Relaxed structures from a DFT study of one Sr atom on free-standing pristine monolayer GaS

They can include metastable forms and reference structures, such as a clean host or a free molecule. Learned potentials proposed many of the starting structures, and made any amorphous part.

A slab (Ga32S32Sr), relaxed in r2SCAN+rVV10:
65
Lattice="14.3082 0 0 -7.1541 12.3913 0 0 0 19" pbc="T T F"
S 5.456 1.003 6.195
S 3.594 4.227 6.197
S 3.573 10.326 6.241
S 8.986 1.035 6.295
S 1.862 1.078 6.342
S 7.19 4.154 6.323
S 10.774 4.167 6.322
S 5.385 7.268 6.296
S 8.994 7.251 6.321
S 12.607 1.104 6.417
S -1.768 7.242 6.4
S 1.8 7.252 6.362
S 0.025 10.328 6.36
S 7.258 10.369 6.417
S 0.043 4.095 6.476
S -3.588 10.385 6.473
Ga 7.162 2.055 7.345
Ga 3.746 2.164 7.332
Ga 5.359 5.179 7.346
Ga 5.367 11.361 7.251
Ga 10.738 2.102 7.371
Ga 1.862 5.178 7.425
Ga 8.978 5.187 7.394
Ga 7.188 8.25 7.372
Ga 0.025 8.278 7.448
Ga 3.605 8.294 7.381
Ga -1.742 11.419 7.421
Ga 1.83 11.37 7.379
Ga -1.76 5.165 7.46
Ga -3.564 8.289 7.459
Ga 0.156 2.023 7.586
Ga -5.325 11.517 7.585
Ga 5.338 11.344 9.636
Ga 3.378 1.949 9.726
Ga 7.07 2.059 9.788
Ga 10.619 2.107 9.789
Ga 5.318 5.093 9.789
Ga 8.964 5.177 9.837
Ga 7.135 8.141 9.789
Ga 3.604 8.253 9.839
Ga 1.796 11.386 9.837
Ga -1.753 5.134 9.892
Ga 1.855 5.171 9.869
Ga -3.585 8.306 9.892
Ga 0.014 8.268 9.88
Ga -1.75 11.414 9.865
Ga 0.497 1.997 10.081
Ga -5.176 11.824 10.079
S 12.444 1.043 10.706
S 7.124 10.257 10.706
S 8.886 1.05 10.901
S 5.304 1.081 10.886
S 3.587 4.052 10.887
S 7.152 4.129 10.854
S 10.73 4.121 10.944
S -1.781 7.233 10.95
S 5.352 7.171 10.904
S 8.935 7.232 10.946
S 1.827 7.256 10.939
S 0.043 10.346 10.936
S 3.635 10.36 10.933
S 0.076 4.145 10.965
S -3.526 10.386 10.963
S 1.137 0.658 11.899
Sr 5.927 11.684 12.806

A slab (Ga32S32Sr), relaxed in r2SCAN+rVV10:
65
Lattice="14.3082 0 0 -7.1541 12.3913 0 0 0 19" pbc="T T F"
S 1.817 1.016 6.077
S 5.376 1.021 6.109
S 8.938 1.031 6.128
S 12.495 1.015 6.07
S 3.576 4.138 6.092
S 7.155 4.133 6.126
S 10.718 4.137 6.103
S 0.002 4.16 6.074
S -1.79 7.233 6.127
S 1.79 7.233 6.118
S 5.369 7.226 6.137
S 8.94 7.226 6.127
S -3.563 10.322 6.11
S 0 10.325 6.123
S 3.573 10.322 6.119
S 7.147 10.323 6.093
Ga -0.005 2.066 7.04
Ga 3.602 2.078 7.162
Ga 7.138 2.073 7.202
Ga 10.736 2.077 7.168
Ga 5.359 5.146 7.2
Ga -1.798 5.153 7.168
Ga 1.797 5.166 7.162
Ga 8.937 5.165 7.197
Ga -3.592 8.27 7.202
Ga 0.006 8.266 7.196
Ga 3.574 8.262 7.2
Ga 7.165 8.274 7.201
Ga -5.365 11.33 7.162
Ga -1.787 11.357 7.191
Ga 1.786 11.35 7.196
Ga 5.367 11.35 7.161
Ga -0.023 2.077 9.446
Ga 3.642 2.107 9.59
Ga 7.131 2.078 9.632
Ga 10.693 2.099 9.601
Ga -1.838 5.179 9.601
Ga 1.831 5.187 9.609
Ga 5.368 5.156 9.634
Ga 8.925 5.173 9.644
Ga -3.6 8.273 9.632
Ga 0.003 8.267 9.628
Ga 3.571 8.264 9.633
Ga 7.16 8.262 9.634
Ga -5.37 11.282 9.59
Ga 5.365 11.31 9.609
Ga -1.79 11.359 9.634
Ga 1.784 11.352 9.628
S 12.541 1.049 10.644
S 1.755 1.051 10.63
S -0.004 4.103 10.64
S 5.355 1.031 10.715
S 8.944 1.036 10.706
S 3.571 4.131 10.719
S 7.15 4.133 10.722
S 10.727 4.132 10.715
S -1.792 7.225 10.707
S 1.785 7.222 10.712
S 5.362 7.229 10.713
S 8.938 7.23 10.721
S -3.581 10.335 10.715
S 0 10.325 10.711
S 3.58 10.331 10.711
S 7.15 10.331 10.719
Sr 0.033 2.047 12.931

A slab (Ga32S32Sr), relaxed in r2SCAN+rVV10:
65
Lattice="14.3082 0 0 -7.1541 12.3913 0 0 0 19" pbc="T T F"
S 12.399 1.018 6.196
S -0.048 4.242 6.196
S -0.027 10.341 6.24
S 8.869 1.05 6.294
S 1.683 1.093 6.342
S 7.08 4.183 6.321
S 10.664 4.169 6.322
S -1.84 7.283 6.294
S 8.86 7.266 6.32
S 5.247 1.119 6.415
S 1.746 7.267 6.36
S 5.314 7.258 6.4
S 3.522 10.344 6.361
S -3.712 10.384 6.415
S 3.502 4.11 6.476
S 7.134 10.4 6.475
Ga -1.821 11.376 7.249
Ga 10.693 2.07 7.345
Ga -0.2 2.179 7.333
Ga -1.813 5.194 7.345
Ga 7.117 2.117 7.37
Ga 1.684 5.192 7.424
Ga 8.876 5.202 7.394
Ga -3.642 8.265 7.371
Ga -0.059 8.309 7.379
Ga 3.521 8.293 7.448
Ga 1.717 11.386 7.379
Ga 5.288 11.434 7.424
Ga 5.305 5.179 7.46
Ga 7.11 8.304 7.46
Ga 3.39 2.037 7.585
Ga -5.436 11.533 7.587
Ga -1.793 11.36 9.635
Ga 0.169 1.966 9.728
Ga 7.237 2.123 9.787
Ga 10.785 2.075 9.788
Ga -1.771 5.11 9.788
Ga 8.891 5.193 9.837
Ga -3.589 8.159 9.788
Ga -0.057 8.269 9.837
Ga 1.751 11.403 9.837
Ga 1.692 5.187 9.868
Ga 5.3 5.151 9.892
Ga 3.533 8.285 9.88
Ga 7.132 8.322 9.893
Ga 5.297 11.43 9.868
Ga 3.051 2.013 10.08
Ga -5.584 11.838 10.08
S 5.411 1.06 10.704
S -3.578 10.273 10.706
S 8.969 1.067 10.902
S 12.551 1.098 10.888
S -0.041 4.069 10.887
S 7.125 4.138 10.944
S 10.703 4.146 10.854
S -1.805 7.188 10.902
S 8.921 7.248 10.945
S 1.72 7.273 10.938
S -0.089 10.377 10.931
S 3.504 10.363 10.937
S 3.471 4.162 10.965
S 5.328 7.249 10.95
S 7.073 10.401 10.965
S 2.411 0.673 11.9
Sr -2.379 11.7 12.804

A slab (Ga32S32Sr), relaxed in r2SCAN+rVV10:
65
Lattice="14.3082 0 0 -7.1541 12.3913 0 0 0 19" pbc="T T F"
S 12.546 1.203 6.28
S 1.807 1.069 6.444
S 5.391 1.067 6.442
S 8.976 1.069 6.444
S 0.035 4.192 6.435
S 3.602 4.157 6.443
S 7.181 4.157 6.443
S 10.748 4.192 6.435
S -1.763 7.274 6.438
S 1.795 7.256 6.386
S 8.988 7.256 6.386
S 3.587 10.348 6.379
S 7.196 10.348 6.379
S -3.546 10.358 6.444
S 0.02 10.358 6.444
S 5.392 7.246 6.477
Ga 5.391 11.559 7.412
Ga 0.002 2.121 7.476
Ga 3.597 2.095 7.51
Ga 7.186 2.095 7.51
Ga 10.781 2.121 7.476
Ga -1.763 5.212 7.502
Ga 1.821 5.229 7.499
Ga 5.391 5.175 7.523
Ga 8.961 5.229 7.499
Ga -3.567 8.281 7.501
Ga 0.042 8.281 7.501
Ga 3.598 8.308 7.493
Ga 7.186 8.308 7.493
Ga -5.366 11.373 7.472
Ga -1.763 11.391 7.509
Ga 1.841 11.373 7.472
Ga 5.392 10.216 9.383
Ga 0.012 2.112 9.923
Ga 3.601 2.088 9.949
Ga 7.182 2.088 9.949
Ga 10.771 2.112 9.923
Ga -1.763 5.205 9.941
Ga 1.815 5.215 9.938
Ga 8.968 5.215 9.938
Ga 3.63 8.182 9.913
Ga 7.153 8.183 9.913
Ga -3.57 8.274 9.947
Ga 0.045 8.274 9.947
Ga -5.322 11.396 9.915
Ga -1.763 11.383 9.94
Ga 1.796 11.396 9.914
Ga 5.392 5.115 9.962
S 1.793 1.054 11.008
S 5.391 1.055 11.029
S 8.99 1.054 11.008
S 3.581 4.135 11.033
S 7.201 4.135 11.033
S 0.043 4.182 10.995
S 10.74 4.182 10.995
S -1.763 7.268 11.018
S -3.548 10.358 11.009
S 0.023 10.358 11.009
S 12.546 1.288 11.101
S 1.791 7.231 11.071
S 5.392 7.163 11.051
S 8.992 7.232 11.071
S 3.512 10.293 11.051
S 7.271 10.294 11.051
Sr 5.391 11.505 12.72

A slab (Ga32S32Sr), relaxed in r2SCAN+rVV10:
65
Lattice="14.3082 0 0 -7.1541 12.3913 0 0 0 19" pbc="T T F"
S 12.455 1.431 6.491
S 5.132 7.213 6.511
S 7.266 10.449 6.464
S 3.296 10.274 6.576
S -0.046 4.286 6.721
S 5.314 1.082 6.814
S 8.855 1.077 6.773
S 3.492 4.153 6.777
S 1.64 7.251 6.784
S 8.866 7.3 6.828
S -0.141 10.392 6.848
S 1.752 1.029 6.892
S 7.135 4.212 6.866
S 10.589 4.33 6.862
S -1.926 7.327 6.882
S -3.661 10.374 7.07
Ga 6.914 8.406 7.39
Ga -0.088 2.21 7.71
Ga 10.685 2.194 7.697
Ga 3.451 8.327 7.742
Ga 5.274 5.257 7.773
Ga 1.727 11.36 7.809
Ga 3.538 2.116 7.889
Ga 7.101 2.118 7.884
Ga -1.833 5.238 7.874
Ga 1.718 5.216 7.861
Ga -0.093 8.319 7.893
Ga 8.838 5.326 8.007
Ga -3.713 8.277 8.04
Ga -5.56 11.333 7.976
Ga -1.84 11.457 7.974
Sr 5.232 11.56 8.112
Ga 6.458 8.851 9.663
Ga 10.672 2.03 10.135
Ga 0.019 2.085 10.15
Ga 5.331 5.259 10.211
Ga 3.438 8.293 10.244
Ga 3.609 2.147 10.315
Ga 7.122 2.127 10.325
Ga -1.778 5.158 10.308
Ga 1.736 5.159 10.294
Ga -0.012 8.295 10.318
Ga 1.8 11.392 10.297
Ga -1.771 11.448 10.383
Ga 8.94 5.252 10.468
Ga -3.515 8.203 10.49
Ga -5.46 11.41 10.55
S 12.537 0.745 10.899
Ga 5.654 10.766 11.107
S 5.32 7.347 11.204
S 8.945 1.078 11.344
S 10.759 4.035 11.331
S 1.781 1.179 11.373
S -0.038 4.072 11.372
S 3.58 4.222 11.354
S 7.08 4.217 11.384
S 1.732 7.212 11.374
S -3.55 10.359 11.442
S 0.01 10.369 11.398
S 5.359 1.115 11.463
S -1.695 7.202 11.458
Ga 7.936 8.668 11.457
S 3.415 10.24 11.574
S 9.367 7.033 12.015
S 7.522 10.686 12.537

A slab (Ga32S32Sr), relaxed in r2SCAN+rVV10:
65
Lattice="14.3082 0 0 -7.1541 12.3913 0 0 0 19" pbc="T T F"
S 12.587 1.794 6.692
S 3.756 11.002 6.98
S 8.857 1.232 7.227
S 0.132 4.501 7.209
S 7.399 10.145 7.173
S 1.782 1.057 7.286
S 5.363 1.086 7.297
S 10.687 4.391 7.266
S -3.439 10.353 7.286
S 7.133 4.229 7.358
S 8.943 7.259 7.403
S -1.712 7.372 7.367
S 0.07 10.36 7.395
S 3.598 4.204 7.462
S 1.915 7.354 7.482
S 5.315 7.254 7.566
Ga 10.807 2.246 8.059
Ga 0.017 2.448 8.07
Ga 1.892 11.538 8.129
Ga -1.762 5.291 8.346
Ga -5.269 11.269 8.283
Ga 3.574 2.083 8.395
Ga 7.11 2.176 8.391
Ga -3.555 8.307 8.412
Ga -1.731 11.433 8.401
Sr 5.988 12.16 8.406
Ga 8.92 5.232 8.461
Ga 1.844 5.302 8.529
Ga 0.096 8.308 8.523
Ga 7.171 8.299 8.493
Ga 5.409 5.186 8.562
Ga 3.574 7.825 8.988
Ga 3.909 10.143 9.062
Ga 10.758 2.026 10.519
Ga 0.024 2.116 10.571
Ga -5.38 11.33 10.749
Ga 7.159 2.037 10.818
Ga 3.606 2.053 10.826
Ga -1.784 5.153 10.785
Ga -3.579 8.256 10.845
Ga 1.906 11.191 10.782
Ga -1.793 11.373 10.823
Ga 8.945 5.117 10.88
Ga 7.167 8.182 10.946
Ga 1.753 5.139 10.963
Ga 5.43 5.113 11.004
Ga 0.026 8.195 10.965
Ga 5.13 10.972 11.082
Ga 3.53 7.869 11.388
S 12.543 0.897 11.501
S 1.725 1.036 11.745
S 9.046 0.956 11.681
S 10.775 4.006 11.78
S 5.38 1.018 11.932
S -0.072 4.016 11.877
S -1.825 7.192 11.931
S -3.598 10.345 11.888
S 0.02 10.344 11.858
S 7.163 10.293 11.943
S 7.231 4.024 12.016
S 3.571 4.075 11.976
S 9.002 7.182 11.969
S 1.576 7.037 12.303
S 5.539 7.087 12.255
S 3.4 10.084 12.308

A slab (Ga32S32Sr), relaxed in r2SCAN+rVV10:
65
Lattice="14.3082 0 0 -7.1541 12.3913 0 0 0 19" pbc="T T F"
S 8.936 1.16 6.187
S -0.074 10.272 6.166
S 7.145 4.207 6.344
S 1.788 1.009 6.394
S 5.355 1.047 6.361
S 0.026 4.119 6.412
S 3.582 4.13 6.404
S 10.763 4.16 6.365
S -1.755 7.22 6.389
S 8.958 7.251 6.403
S -3.581 10.32 6.379
S 3.519 10.332 6.387
S 12.506 0.974 6.469
S 1.869 7.24 6.511
S 5.342 7.294 6.537
S 7.147 10.321 6.504
Ga 1.62 11.461 7.241
Ga -0.003 2.037 7.448
Ga 7.169 2.113 7.363
Ga 10.697 2.077 7.399
Ga 8.96 5.175 7.436
Ga 0.024 8.308 7.424
Ga -1.74 11.336 7.381
Ga 3.571 2.056 7.457
Ga 1.81 5.148 7.508
Ga -1.764 5.166 7.463
Ga 5.363 5.175 7.479
Ga -3.543 8.262 7.461
Ga 7.195 8.256 7.548
Ga -5.336 11.348 7.496
Ga 3.578 8.388 7.637
Ga 5.313 11.281 7.601
Ga 1.867 11.617 9.625
Ga 7.14 2.129 9.805
Ga 10.618 2.17 9.844
Ga -1.588 11.339 9.818
Ga 4.302 11.38 9.819
Ga 0.017 2.019 9.876
Ga 3.586 2.046 9.903
Ga 1.829 5.129 9.94
Ga 5.404 5.124 9.904
Ga -1.729 5.178 9.899
Ga 8.985 5.169 9.877
Ga -3.481 8.258 9.902
Ga 0.118 8.321 9.866
Ga -5.205 11.313 9.925
Ga 7.255 8.197 9.978
Ga 3.711 8.291 10.143
S 5.408 1.02 10.895
S 12.41 1.022 10.863
S 8.868 1.15 10.936
S -3.354 10.333 10.947
S 0.265 10.403 10.876
S 1.781 0.995 11.013
S 0.017 4.074 10.988
S 3.615 4.09 11.007
S 7.195 4.139 10.958
S 10.774 4.172 10.976
S 5.485 7.116 11.047
S 1.827 7.199 11.001
S 9.072 7.175 10.999
S -1.669 7.254 10.953
S 7.526 10.173 11.083
S 4.01 10.003 11.691
Sr 5.972 11.528 12.834

A slab (Ga32S32Sr), relaxed in r2SCAN+rVV10:
65
Lattice="14.3082 0 0 -7.1541 12.3913 0 0 0 19" pbc="T T F"
S 3.21 10.68 6.46
S 1.368 7.027 6.982
S 7.321 10.231 7.416
S 5.374 1.107 7.532
S -1.88 7.194 7.537
Ga 2.796 8.663 7.545
S 8.952 1.171 7.626
S 10.77 4.064 7.624
S 3.652 4.208 7.61
S 7.151 4.214 7.641
S 9.001 7.203 7.619
S -3.584 10.361 7.595
S -0.024 10.351 7.557
S 1.787 1.071 7.65
S -0.027 4.028 7.664
S 5.408 7.339 7.793
Ga 5.083 10.758 7.885
S 12.505 0.737 8.099
Ga 1.886 11.402 8.447
Ga 1.792 5.242 8.527
Ga -0.061 8.194 8.507
Ga -1.805 11.44 8.613
Ga 3.611 2.119 8.67
Ga 7.124 2.139 8.681
Ga -1.798 5.151 8.687
Ga 8.996 5.152 8.701
Ga -3.564 8.287 8.676
Ga 7.294 8.286 8.748
Ga -5.374 11.384 8.695
Ga 10.715 2.078 8.847
Ga 5.4 5.25 8.785
Ga 0.062 2.023 8.861
Ga 4.28 8.846 9.336
Sr 5.482 11.559 10.886
Ga 1.895 5.318 10.988
Ga 0.137 8.269 10.956
Ga 1.981 11.324 11.022
Ga -1.739 11.449 11.022
Ga 3.631 2.11 11.111
Ga 7.193 2.109 11.107
Ga -1.743 5.231 11.122
Ga 9.012 5.211 11.135
Ga -3.485 8.313 11.101
Ga 5.457 5.249 11.223
Ga 7.278 8.32 11.249
Ga -5.307 11.353 11.181
Ga 0.047 2.188 11.3
Ga 10.82 2.206 11.288
Ga 3.82 8.401 11.609
S 0.081 10.366 11.927
S 8.98 1.023 12.104
S 3.596 4.203 12.131
S 0.143 4.324 12.133
S -1.652 7.32 12.113
S -3.44 10.384 12.147
S 1.877 1.068 12.221
S 5.418 1.074 12.182
S 7.24 4.145 12.219
S 9.09 7.246 12.21
S 1.868 7.292 12.166
S 10.777 4.281 12.275
S 7.428 10.27 12.409
S 12.586 1.429 12.509
S 5.602 7.204 12.485
S 3.459 10.439 12.54

A slab (Ga32S32Sr), relaxed in r2SCAN+rVV10:
65
Lattice="14.3082 0 0 -7.1541 12.3913 0 0 0 19" pbc="T T F"
Sr 5.368 11.502 6.281
S 12.522 1.278 7.908
S 1.769 7.224 7.933
S 8.967 7.224 7.933
S 3.488 10.285 7.948
S 7.248 10.285 7.947
S 1.769 1.047 7.993
S 5.368 1.047 7.973
S 8.966 1.047 7.994
S 3.558 4.126 7.969
S 7.178 4.127 7.97
S 0.019 4.174 8.007
S 10.716 4.174 8.007
S 5.368 7.154 7.952
S -1.786 7.26 7.986
S -3.572 10.35 7.993
S 0 10.35 7.993
Ga 5.368 5.107 9.041
Ga -0.01 2.106 9.08
Ga 3.578 2.08 9.053
Ga 7.158 2.08 9.053
Ga 10.746 2.106 9.081
Ga -1.786 5.197 9.062
Ga 1.791 5.207 9.064
Ga 8.945 5.207 9.064
Ga 3.609 8.175 9.091
Ga 7.127 8.176 9.09
Ga -3.594 8.266 9.055
Ga 0.021 8.266 9.056
Ga -5.347 11.389 9.086
Ga -1.786 11.375 9.062
Ga 1.775 11.388 9.087
Ga 5.368 10.208 9.615
Ga -0.02 2.113 11.526
Ga 3.573 2.086 11.492
Ga 7.162 2.085 11.493
Ga 10.756 2.113 11.527
Ga -1.786 5.203 11.501
Ga 1.797 5.22 11.504
Ga 5.368 5.166 11.479
Ga 8.938 5.22 11.504
Ga -3.591 8.273 11.501
Ga 0.018 8.273 11.501
Ga 3.572 8.299 11.511
Ga 7.163 8.299 11.511
Ga -5.391 11.364 11.529
Ga -1.786 11.383 11.494
Ga 1.818 11.364 11.53
Ga 5.368 11.548 11.589
S 5.368 7.237 12.526
S 1.783 1.06 12.558
S 5.368 1.059 12.56
S 8.952 1.06 12.559
S 3.578 4.148 12.559
S 7.157 4.148 12.559
S 0.012 4.183 12.569
S 10.724 4.184 12.569
S 1.77 7.247 12.617
S 8.965 7.247 12.617
S -1.786 7.266 12.565
S -3.57 10.35 12.558
S -0.003 10.35 12.558
S 3.564 10.339 12.624
S 7.172 10.339 12.623
S 12.522 1.193 12.719

A slab (Ga32S32Sr), relaxed in r2SCAN+rVV10:
65
Lattice="14.3082 0 0 -7.1541 12.3913 0 0 0 19" pbc="T T F"
Sr 5.802 11.779 6.166
S 3.5 10.845 7.312
S 12.56 1.417 7.911
S 1.739 1.028 7.987
S 5.337 1.069 7.993
S 8.892 1.175 7.954
S 7.168 4.145 8.042
S 10.736 4.253 8.002
S 8.987 7.228 8.023
S -1.719 7.303 8.048
S -3.63 10.352 8.012
S -0.019 10.357 8
S 3.574 4.156 8.105
S 0.104 4.303 8.054
S 5.417 7.088 8.064
S 1.974 7.401 8.125
S 7.076 10.219 8.14
Ga 1.868 11.443 8.86
Ga 10.715 2.167 9.021
Ga 3.552 2.066 9.097
Ga 7.126 2.101 9.097
Ga 0.026 2.209 9.074
Ga -1.756 5.231 9.099
Ga 8.956 5.18 9.123
Ga -3.547 8.288 9.101
Ga 0.098 8.316 9.135
Ga -5.411 11.38 9.124
Ga -1.812 11.394 9.061
Ga 5.4 5.102 9.195
Ga 1.858 5.328 9.182
Ga 7.175 8.093 9.157
Ga 4.838 10.409 9.183
Ga 3.827 8.182 9.376
Ga 1.886 11.28 11.365
Ga 5.258 11.336 11.4
Ga 3.553 2.048 11.543
Ga 7.151 2.041 11.522
Ga -0.008 2.079 11.503
Ga 10.736 2.085 11.451
Ga -1.783 5.176 11.539
Ga -3.575 8.265 11.537
Ga -1.805 11.368 11.493
Ga 5.402 5.135 11.637
Ga 1.781 5.2 11.619
Ga 8.949 5.156 11.564
Ga 0.04 8.242 11.577
Ga 7.134 8.208 11.602
Ga -5.404 11.354 11.552
Ga 3.569 8.047 11.761
S 8.976 0.964 12.463
S 12.499 1.012 12.498
S 7.084 10.327 12.53
S 0.038 10.373 12.49
S 1.755 1.027 12.605
S 5.355 1.02 12.596
S -0.02 4.113 12.62
S 3.571 4.098 12.64
S 10.745 4.116 12.596
S -1.792 7.245 12.611
S 8.972 7.224 12.636
S -3.587 10.338 12.589
S 3.54 10.257 12.615
S 7.203 4.068 12.656
S 5.46 7.142 12.814
S 1.692 7.174 12.834

A slab (Ga32S32Sr), relaxed in r2SCAN+rVV10:
65
Lattice="14.3082 0 0 -7.1541 12.3913 0 0 0 19" pbc="T T F"
Sr 6.111 11.838 6.171
S 1.311 0.597 7.275
S 0.126 4.105 8.045
S -3.576 10.265 8.039
S 8.773 1.038 8.085
S 5.131 1.098 8.138
S 10.726 4.091 8.053
S 3.655 4.24 8.07
S -1.782 7.163 8.055
S 5.352 7.222 8.096
S 8.917 7.184 8.063
S 1.794 7.306 8.055
S 3.559 10.344 8.052
S -0.067 10.358 8.076
S 12.366 1.017 8.227
S 7.13 4.118 8.156
S 7.028 10.189 8.266
Ga -5.395 11.443 8.918
Ga 0.963 2.11 9.051
Ga -1.722 5.054 9.111
Ga 1.844 5.232 9.117
Ga -3.579 8.203 9.122
Ga -0.035 8.272 9.124
Ga 1.721 11.375 9.144
Ga 6.971 2.042 9.207
Ga 10.567 2.056 9.166
Ga 8.963 5.126 9.169
Ga 5.361 5.18 9.234
Ga 7.135 8.09 9.242
Ga 3.576 8.277 9.166
Ga -1.87 11.415 9.153
Ga 3.426 2.285 9.33
Ga 5.224 11.389 9.32
Ga 0.09 2.002 11.372
Ga -5.323 11.495 11.42
Ga -1.754 5.118 11.545
Ga 7.119 2.037 11.649
Ga 10.707 2.066 11.591
Ga 1.836 5.169 11.57
Ga 8.964 5.154 11.611
Ga -3.576 8.234 11.553
Ga -0.006 8.26 11.555
Ga 3.582 8.288 11.621
Ga -1.793 11.402 11.595
Ga 1.785 11.358 11.602
Ga 3.737 2.166 11.722
Ga 5.354 5.193 11.675
Ga 7.178 8.239 11.653
Ga 5.328 11.364 11.71
S 0.045 4.071 12.544
S -3.622 10.335 12.539
S 1.855 1.053 12.634
S 12.562 1.084 12.588
S -1.781 7.2 12.61
S 1.778 7.247 12.639
S -0.016 10.316 12.634
S 7.23 10.377 12.55
S 8.946 1.02 12.685
S 7.17 4.133 12.682
S 10.76 4.126 12.662
S 8.974 7.217 12.695
S 5.369 7.281 12.727
S 3.542 10.327 12.74
S 5.429 0.985 12.829
S 3.579 4.24 12.813
